Relaxed surfaces of Y5IrSn3 (Pnma)

Miller indices refer to the conventional cell with roughly a = 7.3 Å, b = 15.6 Å, c = 8.5 Å. A slab's termination, or an adsorbate's site, needn't be the most stable one. Unless it was free, the lattice is the bulk crystal's, which may come from another functional.

A (010) slab (4 Ir, 12 Sn and 20 Y atoms), relaxed in r2SCAN:
36
Lattice="7.2878 0 0 0 8.4926 0 0 0 29.6279" pbc="T T F"
Sn 6.035 0.016 7.712
Sn 2.391 4.23 7.712
Y 3.651 1.626 8.716
Y 0.007 2.62 8.716
Y 4.785 5.828 8.946
Y 1.141 6.91 8.946
Ir 6.985 5.411 10.808
Ir 3.341 7.328 10.808
Y 2.249 4.338 10.929
Y 5.892 8.401 10.929
Sn 1.649 1.145 11.012
Sn 5.293 3.101 11.012
Y 4.956 5.644 12.714
Y 1.313 7.095 12.714
Y 3.65 1.732 13.441
Y 0.006 2.515 13.441
Sn 2.219 4.553 14.204
Sn 5.863 8.186 14.204
Sn 1.425 0.307 15.423
Sn 5.069 3.94 15.423
Y 7.282 5.978 16.187
Y 3.638 6.761 16.187
Y 5.975 1.397 16.914
Y 2.331 2.849 16.914
Sn 1.995 5.392 18.616
Sn 5.639 7.347 18.616
Y 1.395 0.091 18.698
Y 5.039 4.155 18.698
Ir 3.946 1.165 18.82
Ir 0.303 3.082 18.82
Y 6.147 1.582 20.682
Y 2.503 2.664 20.682
Y 7.281 5.873 20.912
Y 3.637 6.866 20.912
Sn 4.897 4.262 21.916
Sn 1.253 8.477 21.916

A (010) slab with Ir2Sn2Y6 beyond the crystal's formula (12 Ir, 32 Sn and 56 Y atoms), relaxed in r2SCAN:
100
Lattice="7.2878 0 0 0 16.9851 0 0 0 37.4031" pbc="T T F"
Sn 2.279 4.299 7.68
Sn 5.923 16.932 7.68
Y 3.637 1.734 8.663
Y 7.281 2.513 8.663
Y 4.752 5.583 9.061
Y 1.4 7.03 9.056
Y 5.044 14.202 9.056
Y 1.108 15.648 9.061
Ir 6.986 5.659 10.725
Ir 3.342 15.573 10.725
Ir 3.402 7.159 10.915
Y 5.885 8.485 10.884
Sn 1.776 9.606 10.888
Sn 5.42 11.625 10.888
Y 2.241 12.746 10.884
Ir 7.046 14.072 10.915
Sn 1.667 1.143 11
Sn 5.311 3.103 11
Y 2.181 4.325 10.987
Y 5.825 16.907 10.987
Y 4.989 5.636 12.73
Y 1.257 7.125 12.716
Y 4.9 14.106 12.716
Y 1.345 15.595 12.73
Y 3.646 10.227 13.365
Y 0.002 11.004 13.365
Y 3.643 1.725 13.463
Y 7.286 2.522 13.463
Sn 2.234 4.572 14.228
Sn 5.84 8.185 14.184
Sn 2.196 13.047 14.184
Sn 5.878 16.659 14.228
Sn 1.418 0.297 15.428
Sn 5.062 3.949 15.428
Sn 1.43 8.806 15.413
Sn 5.073 12.425 15.413
Y 0.003 5.965 16.207
Y 3.646 6.805 16.213
Y 0.002 14.426 16.213
Y 3.647 15.266 16.207
Y 5.982 1.371 16.892
Y 2.338 2.875 16.892
Y 5.991 9.865 16.872
Y 2.348 11.367 16.872
Y 1.426 0.077 18.702
Ir 3.886 1.177 18.702
Ir 0.242 3.07 18.702
Y 5.07 4.17 18.702
Sn 1.966 5.443 18.702
Sn 5.613 7.309 18.702
Y 1.422 8.589 18.702
Ir 3.897 9.681 18.702
Ir 0.253 11.55 18.702
Y 5.066 12.643 18.702
Sn 1.969 13.922 18.702
Sn 5.61 15.788 18.702
Y 5.982 1.371 20.511
Y 2.338 2.875 20.511
Y 5.991 9.865 20.531
Y 2.348 11.367 20.531
Y 0.003 5.965 21.196
Y 3.646 6.805 21.19
Y 0.002 14.426 21.19
Y 3.647 15.266 21.196
Sn 1.418 0.297 21.975
Sn 5.062 3.949 21.975
Sn 1.43 8.806 21.99
Sn 5.073 12.425 21.99
Sn 2.234 4.572 23.175
Sn 5.84 8.185 23.219
Sn 2.196 13.047 23.219
Sn 5.878 16.659 23.175
Y 3.643 1.725 23.94
Y 7.286 2.522 23.94
Y 3.646 10.227 24.039
Y 0.002 11.004 24.039
Y 4.989 5.636 24.673
Y 1.257 7.125 24.687
Y 4.9 14.106 24.687
Y 1.345 15.595 24.673
Sn 1.667 1.143 26.403
Sn 5.311 3.103 26.403
Y 2.181 4.325 26.416
Y 5.825 16.907 26.416
Ir 3.402 7.159 26.488
Y 5.885 8.485 26.519
Sn 1.776 9.606 26.515
Sn 5.42 11.625 26.515
Y 2.241 12.746 26.519
Ir 7.046 14.072 26.488
Ir 6.986 5.659 26.679
Ir 3.342 15.573 26.679
Y 4.752 5.583 28.343
Y 1.4 7.03 28.347
Y 5.044 14.202 28.347
Y 1.108 15.648 28.343
Y 3.637 1.734 28.74
Y 7.281 2.513 28.74
Sn 2.279 4.299 29.723
Sn 5.923 16.932 29.723

A (010) slab with Ir3SnY5 beyond the crystal's formula (10 Ir, 22 Sn and 40 Y atoms), relaxed in r2SCAN:
72
Lattice="8.4926 0 0 0 14.5757 0 0 0 29.6279" pbc="T T F"
Sn 0.121 1.144 7.733
Sn 4.247 4.944 7.713
Sn 8.481 8.725 7.727
Ir 4.253 12.186 8.23
Y 1.64 3.616 8.71
Y 2.562 7.298 8.689
Y 1.889 10.968 8.694
Y 2.81 14.5 8.798
Y 5.888 2.51 8.915
Y 6.938 6.198 8.934
Y 5.702 9.811 8.97
Y 6.842 13.414 8.959
Ir 5.35 0.327 10.779
Ir 7.352 3.959 10.78
Ir 5.436 7.598 10.818
Ir 7.263 11.229 10.828
Y 8.422 1.394 10.916
Y 4.343 5.054 10.904
Y 8.394 8.725 10.919
Sn 3.092 2.043 11.023
Sn 1.144 5.666 10.984
Sn 3.095 9.237 11.046
Y 4.32 12.305 10.95
Sn 1.098 12.889 10.997
Y 5.665 2.342 12.691
Y 7.093 5.992 12.695
Y 5.661 9.644 12.729
Y 7.059 13.275 12.717
Y 1.716 3.652 13.416
Y 2.512 7.28 13.442
Y 2.537 14.564 13.412
Y 1.722 10.923 13.463
Sn 8.189 1.41 14.201
Sn 4.552 5.067 14.191
Sn 8.191 8.706 14.219
Sn 4.548 12.337 14.247
Sn 3.944 2.238 15.381
Sn 0.302 5.87 15.408
Sn 3.941 9.509 15.437
Sn 0.304 13.166 15.427
Y 5.955 0.011 16.216
Y 6.771 3.653 16.165
Y 5.981 7.296 16.186
Y 6.777 10.924 16.212
Y 1.433 1.301 16.911
Y 2.832 4.932 16.898
Y 1.399 8.584 16.933
Y 2.828 12.233 16.937
Sn 7.394 1.687 18.631
Sn 5.397 5.338 18.581
Sn 7.349 8.91 18.644
Sn 5.4 12.532 18.605
Y 4.173 2.271 18.678
Y 0.098 5.851 18.709
Y 4.15 9.521 18.724
Y 0.07 13.181 18.712
Ir 1.229 3.347 18.8
Ir 3.057 6.977 18.81
Ir 1.141 10.617 18.848
Ir 3.143 14.248 18.849
Y 1.65 1.162 20.669
Y 2.79 4.765 20.658
Y 1.555 8.377 20.694
Y 2.604 12.065 20.713
Y 5.683 0.075 20.83
Y 6.604 3.608 20.934
Y 5.931 7.277 20.939
Y 6.852 10.96 20.918
Ir 4.239 2.39 21.398
Sn 0.012 5.851 21.901
Sn 4.246 9.631 21.915
Sn 8.371 13.432 21.895

A (010) slab with Ir2Y6 beyond the crystal's formula (12 Ir, 30 Sn and 56 Y atoms), relaxed in r2SCAN:
98
Lattice="11.1909 0 0 1.6988 11.0612 0 0 0 37.4031" pbc="T T F"
Sn 4.73 0.71 7.621
Y 2.427 2.069 9.022
Y 6.099 3.313 8.98
Y 5.36 9.257 9.028
Y 9.057 10.946 8.999
Y 1.601 9.22 9.168
Y 2.811 5.758 9.252
Ir 3.991 3.783 10.715
Ir 3.478 7.933 10.791
Ir 10.734 9.666 10.76
Y 10.223 1.25 10.902
Ir 7.519 1.913 10.885
Sn 0.771 3.898 10.865
Sn 8.5 4.573 10.851
Y 10.586 6.867 10.874
Y 5.76 6.352 11.003
Sn 7.744 8.789 10.975
Sn 3.614 10.846 11.011
Y 4.821 0.998 11.063
Y 2.729 5.59 12.64
Y 1.548 9.194 12.664
Y 6.193 3.536 12.786
Y 9.235 10.852 12.788
Y 1.961 1.847 13.335
Y 5.257 9.282 13.253
Y 10.072 3.931 13.511
Y 8.306 7.134 13.649
Sn 11.341 6.885 14.139
Sn 10.047 0.907 14.175
Sn 5.257 6.319 14.237
Sn 4.889 1.184 14.27
Sn 1.531 4.33 15.363
Sn 2.843 10.225 15.369
Sn 7.553 4.593 15.468
Sn 7.941 9.754 15.461
Y 7.501 1.61 16.204
Y 2.781 7.227 16.23
Y 10.966 9.439 16.186
Y 4.453 3.796 16.265
Y 3.667 0.036 16.902
Y 11.42 1.913 16.857
Y 10.14 5.65 16.871
Y 6.574 7.391 16.921
Sn 9.203 0.55 18.702
Ir 2.502 1.84 18.702
Sn 5.415 1.972 18.702
Ir 9.936 3.399 18.702
Y 1.666 4.414 18.702
Y 7.432 4.46 18.702
Sn 4.419 5.958 18.702
Ir 8.897 7.32 18.702
Sn 11.812 7.616 18.702
Ir 4.973 8.788 18.702
Y 8.194 9.907 18.702
Y 2.637 10.064 18.702
Y 3.667 0.036 20.501
Y 11.42 1.913 20.546
Y 10.14 5.65 20.532
Y 6.574 7.391 20.482
Y 4.453 3.796 21.138
Y 7.501 1.61 21.199
Y 2.781 7.227 21.173
Y 10.966 9.439 21.217
Sn 7.553 4.593 21.935
Sn 7.941 9.754 21.942
Sn 1.531 4.33 22.04
Sn 2.843 10.225 22.034
Sn 4.889 1.184 23.134
Sn 10.047 0.907 23.228
Sn 5.257 6.319 23.167
Sn 11.341 6.885 23.264
Y 8.306 7.134 23.754
Y 10.072 3.931 23.892
Y 1.961 1.847 24.068
Y 5.257 9.282 24.15
Y 6.193 3.536 24.617
Y 9.235 10.852 24.615
Y 1.548 9.194 24.739
Y 2.729 5.59 24.763
Y 4.821 0.998 26.34
Y 5.76 6.352 26.4
Sn 7.744 8.789 26.428
Sn 3.614 10.846 26.393
Y 10.223 1.25 26.501
Ir 7.519 1.913 26.518
Sn 0.771 3.898 26.538
Y 10.586 6.867 26.529
Sn 8.5 4.573 26.552
Ir 3.478 7.933 26.612
Ir 10.734 9.666 26.643
Ir 3.991 3.783 26.688
Y 2.811 5.758 28.151
Y 1.601 9.22 28.235
Y 2.427 2.069 28.382
Y 6.099 3.313 28.424
Y 5.36 9.257 28.375
Y 9.057 10.946 28.404
Sn 4.73 0.71 29.782

A (010) slab with IrSnY5 beyond the crystal's formula (12 Ir, 34 Sn and 60 Y atoms), relaxed in r2SCAN:
106
Lattice="8.4926 0 0 0 14.5757 0 0 0 37.4031" pbc="T T F"
Sn 4.085 4.757 7.731
Sn 0.022 8.518 7.725
Sn 4.241 12.115 7.671
Y 2.656 7.283 8.701
Y 1.627 10.913 8.727
Y 2.962 0.011 8.833
Y 1.447 3.664 8.865
Y 6.846 6.136 8.94
Y 5.832 2.546 8.977
Y 5.847 9.764 8.962
Y 6.9 13.339 8.976
Ir 5.372 0.331 10.691
Ir 7.453 3.936 10.723
Ir 5.367 7.59 10.801
Ir 7.391 11.243 10.794
Y 8.426 8.679 10.935
Y 8.424 1.38 10.96
Y 4.281 5.086 10.955
Sn 3.104 9.297 11.022
Y 4.361 12.307 10.971
Sn 1.185 12.988 10.976
Sn 3.076 2.071 11.063
Sn 1.163 5.724 11.059
Y 5.657 2.34 12.703
Y 7.09 5.97 12.714
Y 5.663 9.603 12.725
Y 7.116 13.24 12.706
Y 2.552 0 13.437
Y 1.696 3.652 13.45
Y 1.717 10.935 13.417
Y 2.539 7.303 13.47
Sn 8.172 1.401 14.19
Sn 4.569 5.054 14.197
Sn 8.185 8.698 14.212
Sn 4.581 12.331 14.213
Sn 3.951 2.213 15.414
Sn 0.297 5.867 15.43
Sn 3.956 9.525 15.424
Sn 0.309 13.146 15.41
Y 6.785 3.631 16.213
Y 5.945 7.276 16.221
Y 6.805 10.921 16.22
Y 5.956 14.561 16.207
Y 1.377 1.297 16.878
Y 2.88 4.938 16.881
Y 1.385 8.587 16.888
Y 2.878 12.225 16.884
Sn 7.309 1.67 18.702
Y 4.167 2.212 18.702
Ir 1.189 3.39 18.702
Sn 5.443 5.301 18.702
Y 0.088 5.855 18.702
Ir 3.094 7.038 18.702
Sn 7.309 8.95 18.702
Y 4.174 9.504 18.702
Ir 1.172 10.684 18.702
Sn 5.438 12.61 18.702
Y 0.089 13.155 18.702
Ir 3.05 14.322 18.702
Y 1.377 1.297 20.525
Y 2.88 4.938 20.522
Y 1.385 8.587 20.515
Y 2.878 12.225 20.519
Y 6.785 3.631 21.19
Y 5.945 7.276 21.182
Y 6.805 10.921 21.183
Y 5.956 14.561 21.196
Sn 3.951 2.213 21.989
Sn 0.297 5.867 21.973
Sn 3.956 9.525 21.979
Sn 0.309 13.146 21.993
Sn 8.172 1.401 23.213
Sn 4.569 5.054 23.206
Sn 8.185 8.698 23.191
Sn 4.581 12.331 23.19
Y 2.539 7.303 23.933
Y 2.552 0 23.966
Y 1.696 3.652 23.953
Y 1.717 10.935 23.986
Y 5.657 2.34 24.701
Y 7.09 5.97 24.69
Y 5.663 9.603 24.678
Y 7.116 13.24 24.697
Sn 3.076 2.071 26.34
Sn 1.163 5.724 26.344
Y 8.424 1.38 26.443
Y 4.281 5.086 26.448
Sn 3.104 9.297 26.381
Y 4.361 12.307 26.432
Sn 1.185 12.988 26.427
Y 8.426 8.679 26.468
Ir 5.367 7.59 26.602
Ir 7.391 11.243 26.609
Ir 5.372 0.331 26.713
Ir 7.453 3.936 26.68
Y 5.832 2.546 28.426
Y 5.847 9.764 28.441
Y 6.9 13.339 28.427
Y 1.447 3.664 28.538
Y 6.846 6.136 28.463
Y 2.962 0.011 28.57
Y 2.656 7.283 28.703
Y 1.627 10.913 28.676
Sn 4.085 4.757 29.672
Sn 0.022 8.518 29.678
Sn 4.241 12.115 29.732

A (010) slab with Ir2Sn2Y8 beyond the crystal's formula (12 Ir, 32 Sn and 58 Y atoms), relaxed in r2SCAN:
102
Lattice="8.4926 0 0 0 14.5757 0 0 0 37.4031" pbc="T T F"
Sn 8.476 1.13 7.674
Sn 4.119 12.126 7.717
Y 1.578 10.899 8.845
Y 2.624 14.555 8.751
Y 1.262 3.541 8.932
Y 6.843 13.358 8.942
Y 5.854 2.369 9.024
Y 5.702 9.776 8.997
Y 7.11 6.101 9.125
Ir 7.412 3.928 10.732
Ir 7.369 11.222 10.681
Ir 5.328 0.303 10.818
Ir 5.711 7.61 10.818
Y 4.273 5.216 10.919
Sn 3.125 9.1 10.924
Y 8.391 1.308 10.998
Sn 3.097 2.111 10.962
Sn 1.237 5.828 10.95
Y 8.449 8.733 11.042
Y 4.299 12.317 10.955
Sn 1.154 12.92 11.056
Y 5.635 2.345 12.696
Y 7.153 5.971 12.71
Y 5.642 9.656 12.718
Y 7.076 13.223 12.733
Y 2.566 0.019 13.412
Y 1.683 3.672 13.355
Y 2.544 7.304 13.525
Y 1.749 10.913 13.459
Sn 8.174 1.404 14.211
Sn 4.58 5.062 14.16
Sn 8.17 8.737 14.24
Sn 4.567 12.346 14.215
Sn 3.941 2.223 15.388
Sn 0.311 5.841 15.424
Sn 3.963 9.512 15.44
Sn 0.309 13.166 15.414
Y 5.947 0.001 16.219
Y 6.782 3.632 16.19
Y 5.965 7.273 16.21
Y 6.812 10.929 16.245
Y 1.385 1.298 16.875
Y 2.893 4.93 16.87
Y 1.377 8.591 16.897
Y 2.871 12.235 16.889
Sn 7.318 1.696 18.702
Y 4.166 2.225 18.702
Ir 1.238 3.387 18.702
Sn 5.444 5.313 18.702
Y 0.1 5.846 18.702
Ir 3.06 7.026 18.702
Sn 7.303 8.929 18.702
Y 4.175 9.492 18.702
Ir 1.139 10.692 18.702
Sn 5.437 12.604 18.702
Y 0.085 13.164 18.702
Ir 3.08 14.331 18.702
Y 1.385 1.298 20.528
Y 2.893 4.93 20.533
Y 1.377 8.591 20.506
Y 2.871 12.235 20.514
Y 5.947 0.001 21.184
Y 6.782 3.632 21.213
Y 5.965 7.273 21.193
Y 6.812 10.929 21.158
Sn 3.941 2.223 22.015
Sn 0.311 5.841 21.979
Sn 3.963 9.512 21.963
Sn 0.309 13.166 21.989
Sn 8.174 1.404 23.192
Sn 4.58 5.062 23.244
Sn 8.17 8.737 23.163
Sn 4.567 12.346 23.188
Y 2.544 7.304 23.878
Y 1.749 10.913 23.944
Y 2.566 0.019 23.991
Y 1.683 3.672 24.048
Y 5.635 2.345 24.707
Y 7.153 5.971 24.693
Y 5.642 9.656 24.685
Y 7.076 13.223 24.67
Sn 1.154 12.92 26.347
Y 8.391 1.308 26.405
Sn 3.097 2.111 26.441
Y 8.449 8.733 26.361
Y 4.299 12.317 26.448
Y 4.273 5.216 26.485
Sn 1.237 5.828 26.453
Sn 3.125 9.1 26.479
Ir 5.328 0.303 26.586
Ir 5.711 7.61 26.585
Ir 7.412 3.928 26.671
Ir 7.369 11.222 26.722
Y 7.11 6.101 28.278
Y 5.854 2.369 28.379
Y 5.702 9.776 28.406
Y 1.262 3.541 28.471
Y 6.843 13.358 28.461
Y 1.578 10.899 28.558
Y 2.624 14.555 28.652
Sn 8.476 1.13 29.729
Sn 4.119 12.126 29.686

A (010) slab with Ir2Sn2Y6 beyond the crystal's formula (6 Ir, 14 Sn and 26 Y atoms), relaxed in r2SCAN:
46
Lattice="7.2878 0 0 0 8.4926 0 0 0 34.4901" pbc="T T F"
Y 5.936 1.266 7.654
Y 2.292 2.98 7.654
Ir 3.908 1.572 9.323
Ir 0.264 2.674 9.323
Y 5.121 4.247 9.45
Sn 1.894 5.408 9.483
Sn 5.538 7.33 9.483
Y 1.477 8.492 9.45
Y 5.981 1.349 11.241
Y 2.337 2.897 11.241
Y 0.005 5.99 11.966
Y 3.648 6.749 11.966
Sn 1.432 0.33 12.744
Sn 5.076 3.916 12.744
Sn 2.233 4.548 13.964
Sn 5.877 8.191 13.964
Y 3.653 1.703 14.757
Y 0.009 2.543 14.757
Y 4.96 5.612 15.424
Y 1.316 7.126 15.424
Sn 1.689 1.189 17.245
Sn 5.333 3.057 17.245
Y 2.235 4.335 17.245
Ir 7.059 5.431 17.245
Ir 3.415 7.308 17.245
Y 5.879 8.404 17.245
Y 4.96 5.612 19.067
Y 1.316 7.126 19.067
Y 3.653 1.703 19.733
Y 0.009 2.543 19.733
Sn 2.233 4.548 20.526
Sn 5.877 8.191 20.526
Sn 1.432 0.33 21.746
Sn 5.076 3.916 21.746
Y 0.005 5.99 22.524
Y 3.648 6.749 22.524
Y 5.981 1.349 23.249
Y 2.337 2.897 23.249
Y 5.121 4.247 25.04
Sn 1.894 5.408 25.007
Sn 5.538 7.33 25.007
Y 1.477 8.492 25.04
Ir 3.908 1.572 25.167
Ir 0.264 2.674 25.167
Y 5.936 1.266 26.836
Y 2.292 2.98 26.836

A (010) slab with Sn12Y12 beyond the crystal's formula (2 Ir, 18 Sn and 22 Y atoms), relaxed in r2SCAN:
42
Lattice="7.2878 0 0 0 8.4926 0 0 0 30.8503" pbc="T T F"
Sn 3.945 1.146 7.357
Sn 0.301 3.101 7.357
Y 4.894 4.384 7.419
Y 1.25 8.355 7.419
Sn 2.031 5.381 7.773
Sn 5.675 7.358 7.773
Y 6.04 1.435 9.542
Y 2.396 2.812 9.542
Y 7.28 5.921 10.143
Y 3.636 6.818 10.143
Sn 1.375 0.305 10.897
Sn 5.019 3.941 10.897
Sn 2.26 4.539 12.153
Sn 5.904 8.2 12.153
Y 3.648 1.672 12.984
Y 0.004 2.575 12.984
Y 4.961 5.633 13.608
Y 1.317 7.106 13.608
Sn 1.653 1.188 15.425
Sn 5.297 3.058 15.425
Y 2.235 4.326 15.425
Ir 7.068 5.351 15.425
Ir 3.424 7.388 15.425
Y 5.879 8.413 15.425
Y 4.961 5.633 17.242
Y 1.317 7.106 17.242
Y 3.648 1.672 17.867
Y 0.004 2.575 17.867
Sn 2.26 4.539 18.697
Sn 5.904 8.2 18.697
Sn 1.375 0.305 19.953
Sn 5.019 3.941 19.953
Y 7.28 5.921 20.707
Y 3.636 6.818 20.707
Y 6.04 1.435 21.308
Y 2.396 2.812 21.308
Sn 2.031 5.381 23.078
Sn 5.675 7.358 23.078
Y 4.894 4.384 23.431
Y 1.25 8.355 23.431
Sn 3.945 1.146 23.493
Sn 0.301 3.101 23.493
